Relaxed point defects in InGeSe3 (P-31m)

Each is one defect in a periodic cell, named by the atoms that it adds and removes. Nearby atoms may have rearranged, and its site needn't be the most stable one. Unless it was free, the lattice is the bulk crystal's, which may come from another functional.

One interstitial N atom (Ge10In10NSe30, charge +3), loosely relaxed in r2SCAN+rVV10:
51
Lattice="-3.2999 -5.7156 6.7897 -9.8997 5.7156 0 -9.8997 -5.7156 -6.7897" pbc="T T T"
Ge -9.9 -5.651 -5.431
Se -14.445 -1.99 -5.058
Se -11.078 -3.657 -4.973
N -17.993 0.168 -4.832
Se -7.356 -4.447 -3.781
Se -18.507 -1.896 -2.003
Se -15.444 -7.784 -1.865
Se -18.803 -5.818 -1.902
Se -12.259 -5.749 -1.863
Se -8.907 -3.778 -1.937
Se -12.106 -9.464 -1.82
Se -15.397 -3.752 -1.847
Se -5.479 -2.107 -1.791
Se -8.926 -0.062 -1.786
Se -12.034 1.985 -1.767
Se -11.988 -2.007 -1.726
Se -15.439 -0.047 -1.713
Ge -16.509 -5.762 -1.279
Ge -9.976 -5.828 -1.316
Ge -6.63 -0.114 -1.235
Ge -13.121 -0.004 -1.149
In -19.664 -3.712 -0.454
In -13.349 -7.633 -0.113
In -13.215 -3.845 -0.041
In -16.437 -1.967 0.015
In -3.307 1.825 0.021
In -9.893 1.918 0.029
In -6.469 -3.784 0.12
In -3.227 -1.933 0.06
In -9.969 -1.704 0.19
Ge -16.543 -5.781 1.09
Ge -9.818 -5.69 1.08
Ge -6.597 -0.03 1.135
Ge -13.236 -0.026 1.227
Se -10.994 -7.746 1.513
Se -17.788 -3.823 1.623
Se -7.564 -5.756 1.72
Se -14.26 -5.741 1.729
Se -11.033 -3.79 1.739
Se -7.71 1.994 1.707
Se -14.321 -2.048 1.814
Se -7.76 -2.003 1.793
Se -4.328 -0.052 1.78
Se -4.387 -3.728 1.865
Se -10.967 0.08 1.899
Se -10.96 3.75 1.894
Se -8.695 -3.935 4.866
Se -5.478 -5.767 5.112
Se -12.022 -2.013 5.057
Ge -13.091 -0.026 5.756
In -9.754 -2.149 6.557

One interstitial N atom (Ge10In10NSe30, charge -2, atomic moments summing to 0.7 μB), loosely relaxed in r2SCAN+rVV10:
51
Lattice="-3.2999 -5.7156 6.7897 -9.8997 5.7156 0 -9.8997 -5.7156 -6.7897" pbc="T T T"
Se -17.235 -0.131 -5.25
Ge -9.852 -5.709 -5.154
Se -11.134 -3.618 -5.069
Se -14.304 -2.011 -5.088
N -9.283 -5.365 -3.39
Se -18.716 -5.724 -1.933
Se -15.344 -7.694 -1.837
Se -12.309 -5.748 -1.781
Se -15.332 -3.716 -1.808
Se -18.598 -2.137 -1.751
Se -5.434 -1.972 -1.754
Se -15.517 0.009 -1.766
Se -12.079 1.967 -1.771
Se -12.106 -9.524 -1.747
Se -12.058 -1.958 -1.74
Se -8.918 0.074 -1.732
Ge -9.888 -5.698 -1.639
Se -8.753 -3.44 -1.57
Ge -16.473 -5.71 -1.238
Ge -13.229 0.004 -1.168
Ge -6.63 -0.019 -1.17
In -19.793 -3.84 -0.054
In -13.176 -7.64 0
In -13.197 -3.826 -0.011
In -6.632 -3.79 0.05
In -16.502 -1.924 0.004
In -3.295 -1.891 0.018
In -9.875 1.948 0.041
In -9.93 -1.874 0.165
Ge -9.906 -5.739 0.842
Ge -16.49 -5.732 1.135
Ge -13.228 0.002 1.201
Ge -6.599 0.015 1.2
Se -10.999 -7.688 1.699
Se -7.677 -5.737 1.71
Se -14.22 -5.698 1.776
Se -17.598 -3.751 1.776
Se -11.064 -3.84 1.751
Se -4.478 -3.741 1.803
Se -14.341 -1.979 1.808
Se -10.944 0.008 1.835
Se -4.311 0.024 1.765
Se -7.688 2.024 1.757
Se -11.108 3.64 1.809
Se -7.696 -1.94 1.905
Se -8.743 -3.806 4.928
Se -12.141 -1.953 5.031
Se -5.532 -5.738 5.082
Ge -13.191 -0.005 5.941
In -9.852 -1.934 6.585
In -6.57 -3.804 6.728

One interstitial N atom (Ge10In10NSe30, atomic moments summing to 0.7 μB), loosely relaxed in r2SCAN+rVV10:
51
Lattice="-3.2999 -5.7156 6.7897 -9.8997 5.7156 0 -9.8997 -5.7156 -6.7897" pbc="T T T"
Ge -9.693 -5.697 -5.855
N -17.666 -0.04 -5.792
Se -10.886 -3.782 -5.089
Se -14.386 -2.035 -5.101
Se -16.966 -0.02 -4.05
Se -12.103 -9.417 -1.956
Se -18.79 -5.704 -1.888
Se -15.355 -7.649 -1.833
Se -12.181 -5.686 -1.782
Se -18.649 -1.957 -1.772
Se -8.892 -0.025 -1.766
Se -12.089 1.968 -1.775
Se -15.403 -3.684 -1.735
Se -8.785 -3.681 -1.68
Se -12.079 -1.996 -1.749
Se -5.472 -2.005 -1.721
Se -15.492 0.019 -1.534
Ge -16.526 -5.695 -1.205
Ge -9.896 -5.697 -1.16
Ge -6.601 0.005 -1.18
Ge -13.173 -0.012 -1.106
In -13.21 -7.606 -0.053
In -19.925 -3.905 -0.13
In -13.228 -3.819 0.033
In -3.256 -1.877 0.019
In -9.882 1.898 -0.044
In -6.599 -3.754 0.145
In -16.564 -1.936 0.141
In -9.921 -1.924 0.084
Ge -16.558 -5.755 1.165
Ge -9.916 -5.76 1.204
Ge -6.568 0.056 1.189
Ge -13.194 -0.004 1.254
Se -11.06 -7.766 1.745
Se -10.86 3.81 1.714
Se -14.274 -5.738 1.786
Se -17.837 -3.851 1.789
Se -11.085 -3.804 1.834
Se -4.365 -3.692 1.846
Se -10.893 0.003 1.804
Se -4.272 0.015 1.783
Se -7.742 2.045 1.754
Se -7.646 -5.721 1.869
Se -14.335 -1.998 1.862
Se -7.708 -1.914 1.869
Se -12.103 -2.017 4.844
Se -5.643 -5.71 4.95
Se -8.793 -3.735 4.961
Ge -13.227 -0.002 5.39
In -6.587 -3.792 6.742
In -9.997 -1.834 6.679

One interstitial N atom (Ge10In10NSe30, charge +2, atomic moments summing to 0.7 μB), loosely relaxed in r2SCAN+rVV10:
51
Lattice="-3.2999 -5.7156 6.7897 -9.8997 5.7156 0 -9.8997 -5.7156 -6.7897" pbc="T T T"
Ge -9.698 -5.697 -5.832
N -17.626 0.027 -5.847
Se -10.893 -3.789 -5.059
Se -14.469 -2.102 -5.028
Se -16.791 0.242 -4.24
Se -12.213 -9.37 -2.023
Se -18.797 -5.699 -1.87
Se -12.212 -5.697 -1.765
Se -18.606 -1.915 -1.839
Se -8.884 -0.038 -1.766
Se -12.041 1.98 -1.773
Se -15.425 -7.635 -1.731
Se -15.405 -3.703 -1.681
Se -8.728 -3.726 -1.685
Se -12.054 -2.026 -1.741
Se -5.472 -2.017 -1.695
Se -15.391 0.14 -1.63
Ge -9.918 -5.693 -1.173
Ge -6.597 -0.011 -1.171
Ge -16.572 -5.666 -1.082
Ge -13.092 -0.01 -1.108
In -20.01 -3.795 -0.364
In -16.447 -1.725 -0.098
In -13.271 -7.581 -0.01
In -3.251 -1.904 0.029
In -3.299 1.846 -0.021
In -9.88 1.88 -0.038
In -13.204 -3.824 0.074
In -9.912 -1.901 0.072
In -6.594 -3.724 0.206
Ge -9.904 -5.789 1.195
Ge -6.56 0.049 1.198
Ge -16.593 -5.845 1.293
Ge -13.199 -0.002 1.254
Se -11.058 -7.807 1.677
Se -7.731 2.059 1.732
Se -10.835 3.806 1.733
Se -7.621 -5.839 1.835
Se -11.042 -3.817 1.84
Se -14.385 -2 1.811
Se -10.903 -0.004 1.822
Se -4.265 -0.005 1.807
Se -14.306 -5.723 1.879
Se -4.37 -3.696 1.864
Se -7.732 -1.906 1.893
Se -18.152 -4.097 1.992
Se -8.755 -3.773 4.947
Se -12.076 -2.003 4.852
Se -5.625 -5.737 4.972
Ge -13.209 0.001 5.389
In -9.961 -1.896 6.615
